Relaxed crystal structures

GeP (R3m), relaxed in r2SCAN:
{"group": "R3m", "cell": {"a": 3.627, "c": 24.082}, "sites": [["Ge", "3a", 0, 0, 0.0521], ["Ge", "3a", 0, 0, 0.9495], ["P", "3a", 0, 0, 0.7623], ["P", "3a", 0, 0, 0.5726]]}

SnP (R3m), relaxed in r2SCAN:
{"group": "R3m", "cell": {"a": 3.93, "c": 24.876}, "sites": [["Sn", "3a", 0, 0, 0.0573], ["Sn", "3a", 0, 0, 0.9421], ["P", "3a", 0, 0, 0.7697], ["P", "3a", 0, 0, 0.5629]]}

BeGeP2 (Pmc21), relaxed in r2SCAN:
{"group": "Pmc2_1", "cell": {"a": 3.66, "b": 6.321, "c": 6.053}, "sites": [["Be", "2a", 0, 0.3316, 0], ["Ge", "2b", 0.5, 0.834, 0.0018], ["P", "2a", 0, 0.3498, 0.3614], ["P", "2b", 0.5, 0.8156, 0.3876]]}

GeP (R-3m), relaxed in r2SCAN:
{"group": "R-3m", "cell": {"a": 3.636, "c": 23.809}, "sites": [["Ge", "6c", 0, 0, 0.0515], ["P", "6c", 0, 0, 0.762]]}

Be3P2 (Ibam), relaxed in r2SCAN:
{"group": "Ibam", "cell": {"a": 10.306, "b": 5.297, "c": 4.985}, "sites": [["Be", "4b", 0.5, 0, 0.25], ["Be", "8f", 0.2395, 0, 0.25], ["P", "8j", 0.1308, 0.2715, 0]]}

Be3P2 (P42/mcm), relaxed in r2SCAN:
{"group": "P4_2/mcm", "cell": {"a": 5.104, "c": 5.068}, "sites": [["Be", "2d", 0.5, 0.5, 0.25], ["Be", "4e", 0, 0.5, 0.25], ["P", "4i", 0.2505, 0.2505, 0]]}

BeP (Pbca), relaxed in r2SCANh:
{"group": "Pbca", "cell": {"a": 4.953, "b": 6.384, "c": 6.751}, "sites": [["Be", "8c", 0.4875, 0.1025, 0.8673], ["P", "8c", 0.14, 0.0767, 0.1003]]}

Be3P2 (Cmmm), relaxed in r2SCANh:
{"group": "Cmmm", "cell": {"a": 10.275, "b": 7.187, "c": 3.565}, "sites": [["Be", "4g", 0.3822, 0, 0], ["Be", "8q", 0.1238, 0.2283, 0.5], ["P", "4i", 0, 0.2436, 0], ["P", "4h", 0.2623, 0, 0.5]]}

Be3P2 (Ibam), relaxed in r2SCANh:
{"group": "Ibam", "cell": {"a": 10.288, "b": 5.281, "c": 4.976}, "sites": [["Be", "4b", 0.5, 0, 0.25], ["Be", "8f", 0.24, 0, 0.25], ["P", "8j", 0.1304, 0.2709, 0]]}
